Relaxed crystal structures

ZrMo7 (Im-3m), relaxed in r2SCAN:
{"group": "Im-3m", "cell": {"a": 6.376}, "sites": [["Zr", "2a", 0, 0, 0], ["Mo", "6b", 0, 0.5, 0.5], ["Mo", "8c", 0.25, 0.25, 0.25]]}

ZrW7 (Im-3m), relaxed in r2SCAN:
{"group": "Im-3m", "cell": {"a": 6.403}, "sites": [["Zr", "2a", 0, 0, 0], ["W", "6b", 0, 0.5, 0.5], ["W", "8c", 0.25, 0.25, 0.25]]}

TiMo7 (Im-3m), relaxed in r2SCAN:
{"group": "Im-3m", "cell": {"a": 6.293}, "sites": [["Ti", "2a", 0, 0, 0], ["Mo", "6b", 0, 0.5, 0.5], ["Mo", "8c", 0.25, 0.25, 0.25]]}

TaW3 (Fm-3m), relaxed in revTPSS:
{"group": "Fm-3m", "cell": {"a": 6.354}, "sites": [["Ta", "4a", 0, 0, 0], ["W", "4b", 0.5, 0.5, 0.5], ["W", "8c", 0.25, 0.25, 0.25]]}
